Relaxed structures from a DFT study of these cases:
- HfCl4 adsorbed on a full inhibitor layer of butanal (bound by butanal → C4H7O* + ½ H2; 5.9 per nm²) on bare Mo(110)
- the reaction HfCl4 → HfCl3* + Cl* at a full inhibitor layer of butanal (bound by butanal → C4H7O* + ½ H2; 5.9 per nm²) on bare Mo(110)
- the reaction [C4H7O]* + HfCl4 → Cl* + [C4H7O]HfCl3* at a full inhibitor layer of butanal (bound by butanal → C4H7O* + ½ H2; 5.9 per nm²) on bare Mo(110)
- HfCl4 adsorbed on a full inhibitor layer of butanal (bound by butanal → C4H7O* + ½ H2; 5.9 per nm²), less one molecule per cell, on bare Mo(110)
- the reaction [C4H7O]* + HfCl4 → Cl* + [C4H7O]HfCl3* at a full inhibitor layer of butanal (bound by butanal → C4H7O* + ½ H2; 5.9 per nm²), less one molecule per cell, on bare Mo(110)

They can include metastable forms and reference structures, such as a clean host or a free molecule. Learned potentials proposed many of the starting structures, and made any amorphous part.

A slab (C36H63Mo88O9), relaxed in r2SCAN+rVV10 with the first 44 atoms held:
196
Lattice="12.9631 0 0 -6.1003 11.8623 0 0 0 27.5" pbc="T T F"
Mo 6.482 0 6
Mo 9.15 0.539 6
Mo 11.819 1.078 6
Mo 1.525 1.618 6
Mo 4.194 2.157 6
Mo 6.863 2.696 6
Mo 9.532 3.235 6
Mo -0.762 3.774 6
Mo 1.906 4.314 6
Mo 4.575 4.853 6
Mo 7.244 5.392 6
Mo -3.05 5.931 6
Mo -0.381 6.47 6
Mo 2.288 7.01 6
Mo 4.957 7.549 6
Mo 7.625 8.088 6
Mo -2.669 8.627 6
Mo 0 9.166 6
Mo 2.669 9.706 6
Mo 5.338 10.245 6
Mo -4.957 10.784 6
Mo -2.288 11.323 6
Mo 0 0 8.223
Mo 2.669 0.539 8.223
Mo 5.338 1.078 8.223
Mo 8.007 1.618 8.223
Mo 10.676 2.157 8.223
Mo 0.381 2.696 8.223
Mo 3.05 3.235 8.223
Mo 5.719 3.774 8.223
Mo 8.388 4.314 8.223
Mo -1.906 4.853 8.223
Mo 0.763 5.392 8.223
Mo 3.431 5.931 8.223
Mo 6.1 6.47 8.223
Mo 8.769 7.01 8.223
Mo -1.525 7.549 8.223
Mo 1.144 8.088 8.223
Mo 3.813 8.627 8.223
Mo 6.482 9.166 8.223
Mo -3.813 9.706 8.223
Mo -1.144 10.245 8.223
Mo 1.525 10.784 8.223
Mo 4.194 11.323 8.223
Mo 1.515 1.59 10.417
Mo 4.18 2.161 10.43
Mo 9.546 3.234 10.383
Mo 2.287 7.027 10.429
Mo 7.631 8.091 10.445
Mo 0.004 9.187 10.414
Mo 5.32 10.238 10.44
Mo -4.96 10.766 10.403
Mo -2.295 11.326 10.449
Mo 9.13 0.521 10.494
Mo 11.815 1.066 10.452
Mo 6.862 2.686 10.507
Mo -0.753 3.771 10.472
Mo 1.898 4.298 10.45
Mo 4.599 4.853 10.495
Mo 7.253 5.398 10.49
Mo 9.912 5.919 10.472
Mo -0.376 6.46 10.5
Mo 4.965 7.545 10.484
Mo -2.663 8.611 10.475
Mo 2.674 9.722 10.463
Mo 0.373 11.861 10.47
Mo 2.667 0.523 12.543
Mo 10.638 2.189 12.531
Mo -0.046 0.092 12.57
Mo 7.961 1.744 12.613
Mo 2.969 3.136 12.552
Mo 3.41 5.888 12.576
Mo -1.445 7.614 12.589
Mo 1.164 8.012 12.643
Mo 6.509 9.142 12.598
Mo -3.812 9.702 12.628
Mo -1.169 10.182 12.63
Mo 5.254 1.049 12.729
Mo 0.396 2.686 12.707
Mo 5.571 3.8 12.706
Mo 8.466 4.274 12.651
Mo -1.971 4.762 12.708
Mo 0.818 5.413 12.677
Mo 6.301 6.547 12.72
Mo 8.752 7.018 12.713
Mo 3.806 8.582 12.654
Mo 1.54 10.711 12.675
Mo 4.238 11.367 12.756
O 7.087 0.467 14.021
O 3.853 4.294 14.059
O -2.396 6.455 14.117
O -0.206 4.319 14.227
O 3.82 7.171 14.221
O 10.508 0.963 14.298
O 6.221 5.124 14.275
O -4.014 8.538 14.325
O 3.001 10.591 14.31
C 11.702 0.296 14.525
C 2.599 7.78 14.518
H -0.453 10.46 14.534
C -0.078 1.173 14.552
C 7.54 4.808 14.603
C 1.416 6.934 14.624
C 7.755 9.155 14.61
C -1.078 11.42 14.649
C 5.915 0.678 14.747
H 6.81 2.872 14.735
C 7.787 3.371 14.689
H -0.478 2.167 14.795
H 1.73 5.881 14.763
C 6.575 8.331 14.76
H 6.867 7.283 14.925
H -4.495 11.828 15.078
H 2.703 8.56 15.268
H -5.106 10.01 15.277
H 5.539 11.389 15.293
C 3.887 4.277 15.43
H 7.949 5.475 15.36
C -2.719 6.338 15.437
H 4.647 9.129 15.399
C 1.059 0.82 15.491
H 1.764 1.657 15.459
H 3.879 2.228 15.525
C 0.204 4.163 15.528
H 0.123 8.375 15.544
H -2.833 10.502 15.486
H 6.029 1.303 15.63
H 1.278 4.005 15.628
C 2.987 10.907 15.622
H 8.8 1.773 15.691
H 9.714 3.243 15.663
H 9.865 5.354 15.685
H -0.397 6.723 15.721
C 0.48 7.359 15.739
C 8.698 2.856 15.789
C 5.583 8.785 15.831
C -2.094 11.259 15.762
H 3.462 0.332 15.886
H 3.92 5.267 15.866
H 3.924 11.289 16.002
C 3.89 3.139 16.117
H -2.228 8.263 16.062
H 1.017 10.375 16.076
H 6.008 9.655 16.349
H -1.67 4.278 16.433
H 4.89 6.821 16.366
C -2.6 7.289 16.359
C 1.961 10.743 16.459
C -0.607 4.146 16.584
C 0.676 0.535 16.94
C 5.283 7.705 16.862
H 6.902 11.514 17.034
C 1.129 7.286 17.121
H -0.971 9.916 17.073
C -1.464 10.892 17.106
C 8.152 3.186 17.179
H 1.953 7.997 17.22
H 7.137 2.794 17.294
H 1.526 6.284 17.301
H 0.132 1.381 17.362
H 8.098 4.265 17.352
H 6.181 7.407 17.408
H -0.718 11.629 17.404
H 1.566 0.361 17.552
C 3.936 3.011 17.604
H 4.544 8.049 17.59
H 8.079 8.108 17.607
C -2.98 7.09 17.787
H 9.899 0.493 17.91
H 4.759 2.334 17.87
H 3.03 2.488 17.944
H 9.583 6.08 17.925
H 0.401 7.506 17.907
H -2.226 10.854 17.888
C 2.038 11.081 17.917
H 8.772 2.747 17.965
H 0.836 3.542 18.044
C -0.147 4.025 18.004
H 7.443 0.041 18.136
H 5.011 4.834 18.065
H 3.259 5 18.16
C -4.002 8.131 18.248
H -3.582 9.137 18.183
H 4.143 10.661 18.267
C 4.092 4.322 18.36
H -0.006 5.029 18.424
H -2.09 7.161 18.426
C 3.421 11.467 18.425
H 11.59 2.289 18.507
H 1.659 10.231 18.501
C -1.157 3.291 18.884
H 10.862 3.84 18.91
H 8.649 7.96 19.28
H 4.13 4.148 19.436
H 3.391 11.69 19.492
H -0.796 3.197 19.909

A slab (C36H63Mo88O9), relaxed in r2SCAN+rVV10 with the first 44 atoms held:
196
Lattice="12.9631 0 0 -6.1003 11.8623 0 0 0 27.5" pbc="T T F"
Mo 6.482 0 6
Mo 9.15 0.539 6
Mo 11.819 1.078 6
Mo 1.525 1.618 6
Mo 4.194 2.157 6
Mo 6.863 2.696 6
Mo 9.532 3.235 6
Mo -0.762 3.774 6
Mo 1.906 4.314 6
Mo 4.575 4.853 6
Mo 7.244 5.392 6
Mo -3.05 5.931 6
Mo -0.381 6.47 6
Mo 2.288 7.01 6
Mo 4.957 7.549 6
Mo 7.625 8.088 6
Mo -2.669 8.627 6
Mo 0 9.166 6
Mo 2.669 9.706 6
Mo 5.338 10.245 6
Mo -4.957 10.784 6
Mo -2.288 11.323 6
Mo 0 0 8.223
Mo 2.669 0.539 8.223
Mo 5.338 1.078 8.223
Mo 8.007 1.618 8.223
Mo 10.676 2.157 8.223
Mo 0.381 2.696 8.223
Mo 3.05 3.235 8.223
Mo 5.719 3.774 8.223
Mo 8.388 4.314 8.223
Mo -1.906 4.853 8.223
Mo 0.763 5.392 8.223
Mo 3.431 5.931 8.223
Mo 6.1 6.47 8.223
Mo 8.769 7.01 8.223
Mo -1.525 7.549 8.223
Mo 1.144 8.088 8.223
Mo 3.813 8.627 8.223
Mo 6.482 9.166 8.223
Mo -3.813 9.706 8.223
Mo -1.144 10.245 8.223
Mo 1.525 10.784 8.223
Mo 4.194 11.323 8.223
Mo 11.825 1.074 10.449
Mo 4.179 2.145 10.404
Mo 9.547 3.237 10.392
Mo 1.88 4.286 10.439
Mo 2.295 7.02 10.435
Mo 0.003 9.186 10.412
Mo 5.315 10.233 10.441
Mo -4.963 10.777 10.404
Mo 9.13 0.523 10.486
Mo 1.543 1.626 10.456
Mo 6.864 2.693 10.504
Mo -0.758 3.774 10.471
Mo 4.576 4.824 10.465
Mo 7.253 5.404 10.489
Mo 9.898 5.92 10.479
Mo -0.381 6.464 10.498
Mo 4.972 7.545 10.477
Mo 7.621 8.094 10.454
Mo -2.673 8.615 10.476
Mo 2.68 9.717 10.468
Mo -2.296 11.328 10.451
Mo 0.376 11.855 10.463
Mo 2.689 0.528 12.529
Mo 10.625 2.184 12.546
Mo 3.373 5.893 12.456
Mo 12.911 0.083 12.565
Mo 7.966 1.733 12.629
Mo 5.581 3.765 12.588
Mo -1.463 7.609 12.592
Mo 6.499 9.128 12.589
Mo -3.814 9.702 12.627
Mo -1.167 10.169 12.62
Mo 5.288 1.039 12.684
Mo 0.376 2.689 12.672
Mo 8.461 4.266 12.683
Mo -1.978 4.76 12.71
Mo 0.818 5.403 12.684
Mo 6.25 6.506 12.716
Mo 8.744 7.011 12.697
Mo 1.126 7.997 12.665
Mo 3.731 8.632 12.701
Mo 1.538 10.703 12.668
Mo 4.254 11.371 12.734
Mo 3.074 3.216 12.786
O 7.118 0.431 14.049
O -2.415 6.452 14.117
O -0.235 4.322 14.206
O 6.073 5.018 14.239
O 3.811 7.025 14.158
O 10.495 0.94 14.306
O -4.007 8.568 14.32
O 3.066 10.481 14.258
C 11.702 0.29 14.515
C -0.081 1.171 14.538
C 2.628 7.691 14.489
H -0.507 10.434 14.522
C 7.402 4.741 14.6
C 1.408 6.89 14.604
C 7.722 9.132 14.576
C -1.093 11.421 14.623
C 5.923 0.646 14.727
H 6.772 2.781 14.685
C 7.724 3.321 14.679
H 1.728 5.823 14.684
C 6.592 8.226 14.7
H -0.477 2.165 14.787
O 3.259 3.287 14.754
H 6.987 7.198 14.809
H -4.49 11.83 15.029
H 2.787 8.433 15.27
H 7.764 9.974 15.266
H 5.56 11.383 15.285
H 7.773 5.413 15.374
C -2.785 6.301 15.423
H -2.914 10.614 15.425
C 1.054 0.8 15.472
H 1.751 1.643 15.488
C 0.168 4.122 15.506
H 5.972 1.321 15.578
H 1.234 3.93 15.597
H 4.07 4.944 15.648
H 9.772 5.315 15.62
C 3.035 10.768 15.584
H 8.797 1.762 15.679
H 9.621 3.281 15.724
H 0.224 8.313 15.687
C -2.131 11.317 15.718
H 3.504 0.434 15.842
C 8.626 2.834 15.802
C 3.739 3.918 15.822
H -0.354 6.674 15.808
C 0.552 7.275 15.8
H 4.777 7.892 15.8
H 5.328 9.55 15.829
C 5.665 8.513 15.872
H 1.04 10.285 15.969
H 3.969 11.129 15.986
H -2.301 8.197 16.155
H -1.701 4.275 16.426
C -2.704 7.216 16.385
C 1.982 10.622 16.387
C -0.643 4.094 16.561
C 0.653 0.437 16.901
C 3.837 3.374 17.046
H -1.014 9.921 16.969
H 6.958 11.361 16.951
C 1.306 7.095 17.117
C -1.54 10.876 17.058
H 3.512 2.345 17.202
C 8.013 3.091 17.178
H 1.672 6.068 17.206
H 2.172 7.759 17.18
C 6.343 8.245 17.214
H 0.024 1.217 17.331
H 7.033 2.612 17.255
H 6.675 7.204 17.272
H 7.859 4.158 17.365
H 7.221 8.88 17.356
H -0.83 11.613 17.437
H 1.537 0.326 17.536
H 9.386 5.932 17.838
C -3.169 6.947 17.779
H -2.331 10.751 17.803
C 2.017 10.94 17.85
H 9.862 0.37 17.899
H 4.71 5.115 17.886
H 8.647 2.694 17.975
H 0.765 3.289 17.952
C -0.165 3.865 17.962
H 0.665 7.306 17.976
H 8.965 7.622 18.017
H 5.657 8.423 18.046
H 1.306 11.751 18.054
C 4.384 4.123 18.219
H 4.117 10.539 18.252
H 11.419 2.235 18.403
H 0.094 4.825 18.426
H 1.631 10.078 18.41
C 3.382 11.335 18.397
H 5.282 3.619 18.598
H -1.272 6.416 18.688
C -1.226 3.19 18.828
C -2.08 7.132 18.835
H -1.65 8.135 18.78
H 10.85 3.824 18.903
H 2.521 4.852 19.067
C 3.388 4.264 19.371
H 3.322 11.548 19.465
H 3.027 3.284 19.695
H -0.857 3.007 19.838
H -2.482 6.992 19.84
H 3.847 4.753 20.233

A slab (C36Cl4H63HfMo88O9), relaxed in r2SCAN+rVV10 with the first 44 atoms held:
201
Lattice="12.9631 0 0 -6.1003 11.8623 0 0 0 32.5" pbc="T T F"
Mo 6.482 0 6
Mo 9.15 0.539 6
Mo 11.819 1.078 6
Mo 1.525 1.618 6
Mo 4.194 2.157 6
Mo 6.863 2.696 6
Mo 9.532 3.235 6
Mo -0.762 3.774 6
Mo 1.906 4.314 6
Mo 4.575 4.853 6
Mo 7.244 5.392 6
Mo -3.05 5.931 6
Mo -0.381 6.47 6
Mo 2.288 7.01 6
Mo 4.957 7.549 6
Mo 7.625 8.088 6
Mo -2.669 8.627 6
Mo 0 9.166 6
Mo 2.669 9.706 6
Mo 5.338 10.245 6
Mo -4.957 10.784 6
Mo -2.288 11.323 6
Mo 0 0 8.223
Mo 2.669 0.539 8.223
Mo 5.338 1.078 8.223
Mo 8.007 1.618 8.223
Mo 10.676 2.157 8.223
Mo 0.381 2.696 8.223
Mo 3.05 3.235 8.223
Mo 5.719 3.774 8.223
Mo 8.388 4.314 8.223
Mo -1.906 4.853 8.223
Mo 0.763 5.392 8.223
Mo 3.431 5.931 8.223
Mo 6.1 6.47 8.223
Mo 8.769 7.01 8.223
Mo -1.525 7.549 8.223
Mo 1.144 8.088 8.223
Mo 3.813 8.627 8.223
Mo 6.482 9.166 8.223
Mo -3.813 9.706 8.223
Mo -1.144 10.245 8.223
Mo 1.525 10.784 8.223
Mo 4.194 11.323 8.223
Mo 11.823 1.07 10.448
Mo 1.53 1.607 10.432
Mo 4.18 2.159 10.424
Mo 9.543 3.234 10.384
Mo 1.878 4.291 10.424
Mo 2.296 7.022 10.436
Mo 7.625 8.095 10.447
Mo 0.006 9.187 10.415
Mo 5.319 10.239 10.44
Mo -4.958 10.773 10.402
Mo -2.297 11.321 10.449
Mo 6.471 -0.001 10.469
Mo 9.129 0.524 10.487
Mo 6.862 2.697 10.524
Mo -0.756 3.771 10.471
Mo 4.596 4.842 10.483
Mo 7.245 5.397 10.507
Mo 9.903 5.918 10.476
Mo -0.377 6.465 10.5
Mo 4.971 7.553 10.472
Mo -2.669 8.61 10.479
Mo 2.679 9.72 10.467
Mo 2.688 0.505 12.542
Mo 10.629 2.186 12.541
Mo 3.378 5.898 12.46
Mo -0.042 0.085 12.558
Mo 7.976 1.723 12.629
Mo 3.02 3.179 12.602
Mo -1.457 7.607 12.587
Mo 6.522 9.134 12.59
Mo -3.806 9.693 12.637
Mo -1.152 10.166 12.627
Mo 5.28 1.027 12.671
Mo 0.385 2.689 12.684
Mo 5.525 3.802 12.733
Mo 8.466 4.265 12.662
Mo -1.97 4.751 12.691
Mo 0.836 5.402 12.692
Mo 6.254 6.55 12.726
Mo 8.742 7.009 12.719
Mo 1.138 7.992 12.674
Mo 3.755 8.642 12.682
Mo 1.553 10.705 12.674
Mo 4.254 11.375 12.741
O 7.136 0.435 14.056
O -2.457 6.441 14.083
O 3.865 7.048 14.138
O -0.173 4.308 14.241
O 10.53 0.952 14.309
O 6.19 5.134 14.262
O -3.983 8.559 14.347
O 3.056 10.518 14.281
C 11.737 0.305 14.524
C -0.049 1.186 14.526
C 2.68 7.706 14.486
H -0.478 10.441 14.503
C 7.512 4.805 14.6
C 1.473 6.888 14.61
C 7.76 9.168 14.575
C -1.075 11.424 14.627
C 5.941 0.645 14.725
H 6.765 2.875 14.734
C 7.745 3.364 14.686
H 1.813 5.831 14.69
C 6.61 8.289 14.722
H -0.447 2.182 14.765
Cl 3.864 3.358 14.89
H 6.973 7.267 14.918
H -4.451 11.847 14.995
H -5.141 10.025 15.244
H 2.84 8.45 15.264
H 5.595 11.408 15.303
C 1.117 0.839 15.429
H 1.826 1.672 15.388
H 7.929 5.465 15.363
C -2.658 6.196 15.413
H -2.917 10.642 15.404
C 0.247 4.156 15.54
H 5.973 1.34 15.561
H 9.675 3.18 15.644
H 1.331 4.15 15.649
H 10.077 5.154 15.603
H 5.148 9.626 15.569
C 3.018 10.84 15.599
H 8.718 1.742 15.688
H 0.241 8.293 15.66
C -2.102 11.292 15.73
C 8.65 2.828 15.783
H -0.287 6.643 15.797
C 0.601 7.268 15.794
H 4.826 7.938 15.834
C 5.622 8.677 15.811
H 3.578 0.418 15.931
H 1.057 10.255 16.018
H 3.932 11.271 15.983
H -2.359 8.113 16.185
H -1.631 3.924 16.417
C -2.561 7.072 16.409
C 1.981 10.658 16.416
C -0.561 3.971 16.582
C 0.773 0.543 16.885
H -1.053 9.751 16.862
C -1.513 10.73 17.023
H 6.928 11.581 16.984
C 1.326 7.135 17.133
C 8.136 3.182 17.179
Cl 5.142 5.536 17.216
H 2.17 7.825 17.21
C 6.265 8.74 17.194
H 0.324 1.42 17.344
H 7.116 2.801 17.31
H 8.107 4.262 17.346
H 1.715 6.121 17.264
H 7.047 9.497 17.261
H 6.721 7.781 17.435
H -0.754 11.397 17.431
H 1.67 0.286 17.455
H 9.79 0.552 17.849
C -2.599 6.637 17.839
H -2.295 10.61 17.778
H -2.665 5.546 17.884
C 2.003 11.044 17.863
H 8.756 2.734 17.96
C -0.095 3.9 18.005
H 0.648 7.342 17.967
H 5.518 8.951 17.965
H 1.255 11.831 18.031
H 0.918 3.484 18.055
H -1.637 6.9 18.298
H 4.117 10.761 18.292
H -0.014 4.917 18.407
H 8.273 6.851 18.358
C 3.346 11.53 18.391
Cl 4.122 2.087 18.497
H 1.655 10.194 18.465
H 11.763 2.094 18.551
H -3.754 8.332 18.568
C -3.723 7.245 18.673
C -1.048 3.116 18.904
H 10.934 3.597 18.935
Hf 4.764 4.251 19.081
H 3.27 11.798 19.446
H -3.596 7.008 19.732
H -0.672 3.064 19.927
O 3.333 5.07 19.99
H 2.36 6.876 19.982
C 2.26 5.84 20.297
Cl 6.637 4.263 20.464
H -0.889 5.785 20.657
H 0.124 7.21 20.805
C 1.175 5.366 20.9
H 1.156 4.317 21.184
C -0.027 6.199 21.196
C -0.357 6.255 22.688
H -1.257 6.846 22.868
H -0.529 5.253 23.086
H 0.465 6.7 23.25

A slab (C36H63Mo88O9), relaxed in r2SCAN+rVV10 with the first 44 atoms held:
196
Lattice="12.9631 0 0 -6.1003 11.8623 0 0 0 27.5" pbc="T T F"
Mo 6.482 0 6
Mo 9.15 0.539 6
Mo 11.819 1.078 6
Mo 1.525 1.618 6
Mo 4.194 2.157 6
Mo 6.863 2.696 6
Mo 9.532 3.235 6
Mo -0.762 3.774 6
Mo 1.906 4.314 6
Mo 4.575 4.853 6
Mo 7.244 5.392 6
Mo -3.05 5.931 6
Mo -0.381 6.47 6
Mo 2.288 7.01 6
Mo 4.957 7.549 6
Mo 7.625 8.088 6
Mo -2.669 8.627 6
Mo 0 9.166 6
Mo 2.669 9.706 6
Mo 5.338 10.245 6
Mo -4.957 10.784 6
Mo -2.288 11.323 6
Mo 0 0 8.223
Mo 2.669 0.539 8.223
Mo 5.338 1.078 8.223
Mo 8.007 1.618 8.223
Mo 10.676 2.157 8.223
Mo 0.381 2.696 8.223
Mo 3.05 3.235 8.223
Mo 5.719 3.774 8.223
Mo 8.388 4.314 8.223
Mo -1.906 4.853 8.223
Mo 0.763 5.392 8.223
Mo 3.431 5.931 8.223
Mo 6.1 6.47 8.223
Mo 8.769 7.01 8.223
Mo -1.525 7.549 8.223
Mo 1.144 8.088 8.223
Mo 3.813 8.627 8.223
Mo 6.482 9.166 8.223
Mo -3.813 9.706 8.223
Mo -1.144 10.245 8.223
Mo 1.525 10.784 8.223
Mo 4.194 11.323 8.223
Mo 1.521 1.596 10.434
Mo 4.173 2.153 10.416
Mo 9.544 3.235 10.389
Mo 1.884 4.284 10.432
Mo 2.297 7.019 10.439
Mo 0.004 9.186 10.412
Mo 5.317 10.236 10.44
Mo -4.962 10.772 10.403
Mo 6.468 0 10.468
Mo 9.129 0.523 10.487
Mo 11.822 1.073 10.454
Mo 6.857 2.693 10.52
Mo -0.754 3.773 10.479
Mo 4.602 4.853 10.458
Mo 7.253 5.404 10.499
Mo 9.905 5.919 10.481
Mo -0.377 6.465 10.501
Mo 4.969 7.549 10.481
Mo 7.622 8.088 10.456
Mo -2.67 8.613 10.477
Mo 2.678 9.718 10.464
Mo -2.296 11.328 10.455
Mo 10.629 2.19 12.548
Mo 3.049 3.199 12.542
Mo 3.386 5.876 12.48
Mo -0.04 0.087 12.57
Mo 2.672 0.526 12.557
Mo 7.97 1.73 12.631
Mo 5.545 3.765 12.638
Mo -1.458 7.611 12.589
Mo 6.506 9.125 12.588
Mo -3.819 9.705 12.626
Mo -1.161 10.18 12.623
Mo 5.251 1.056 12.737
Mo 0.385 2.681 12.705
Mo 8.461 4.266 12.681
Mo -1.975 4.753 12.698
Mo 0.852 5.394 12.712
Mo 6.243 6.506 12.738
Mo 8.747 7.013 12.701
Mo 1.129 7.992 12.662
Mo 3.722 8.652 12.704
Mo 1.536 10.704 12.664
Mo 4.255 11.366 12.73
O 7.112 0.429 14.04
O -2.409 6.442 14.095
O 3.827 7.033 14.148
O -0.167 4.293 14.223
O 3.07 10.471 14.243
O 10.497 0.931 14.299
O 6.086 5.01 14.262
O -3.987 8.557 14.318
C 11.701 0.281 14.519
C 2.641 7.693 14.486
H -0.493 10.432 14.523
C -0.081 1.158 14.55
C 7.417 4.732 14.611
C 1.422 6.891 14.597
C 7.743 9.122 14.571
C -1.088 11.413 14.636
H 6.8 2.767 14.7
C 7.746 3.317 14.69
H 1.754 5.827 14.69
C 6.607 8.221 14.692
C 5.931 0.642 14.75
H -0.477 2.153 14.798
H 7.003 7.192 14.798
H -4.485 11.822 15.06
H 2.8 8.43 15.271
H 7.785 9.961 15.265
H 5.552 11.371 15.284
H 7.804 5.411 15.371
C -2.755 6.257 15.411
H -2.91 10.599 15.425
C 1.045 0.786 15.497
H 1.738 1.633 15.519
C 0.277 4.102 15.519
H 6.027 1.269 15.633
H 1.349 3.91 15.572
H 9.846 5.253 15.597
H 0.171 8.3 15.622
C 3.036 10.747 15.578
H 8.826 1.758 15.683
H 9.672 3.266 15.689
C -2.115 11.28 15.74
C 8.673 2.834 15.796
H -0.333 6.644 15.794
C 0.546 7.282 15.777
H 4.8 7.889 15.807
H 5.36 9.544 15.839
H 3.529 0.395 15.909
C 5.691 8.504 15.873
H 1.039 10.265 15.934
H 3.973 11.092 15.99
H -2.328 8.159 16.159
C -2.696 7.163 16.383
C 1.976 10.596 16.367
H -1.561 4.285 16.475
C -0.501 4.092 16.597
C 0.626 0.422 16.92
H -1.006 9.82 16.927
H 6.93 11.346 16.958
C 1.289 7.182 17.105
C -1.522 10.775 17.056
C 8.105 3.116 17.187
H 2.131 7.877 17.153
C 6.385 8.224 17.204
H -0.008 1.202 17.342
H 7.13 2.638 17.314
H 1.686 6.177 17.259
H 6.701 7.178 17.256
H 7.273 8.846 17.337
H 7.962 4.185 17.361
H -0.805 11.487 17.467
H 1.5 0.31 17.567
H 9.479 5.831 17.84
C -3.126 6.865 17.782
H -2.31 10.627 17.797
C 1.997 10.873 17.838
H 9.889 0.239 17.975
H 8.769 2.733 17.966
H 0.904 3.278 17.988
C -0.007 3.886 17.995
H 0.639 7.401 17.951
H 8.978 7.498 18.027
H 5.713 8.407 18.045
H 1.31 11.702 18.053
H 4.068 10.38 18.269
H 0.29 4.841 18.443
H 1.569 10.008 18.36
C 3.363 11.2 18.426
H 11.549 2.298 18.535
H -1.193 6.42 18.69
C -2.035 7.097 18.825
H -1.651 8.118 18.773
C -1.068 3.268 18.901
H -1.94 3.926 18.963
H 3.285 11.373 19.5
H -2.424 6.94 19.833
H -0.681 3.142 19.911
H 2.407 8.237 19.998
O 0.936 6.045 20.198
C 1.53 8.29 20.642
H 1.114 10.385 20.71
C 0.752 7.139 20.778
C 1.272 9.54 21.396
H -0.11 7.24 21.476
H 3.361 10.016 21.792
H 0.345 9.433 21.967
C 2.423 9.917 22.342
H 2.223 10.864 22.847
H 2.563 9.143 23.097
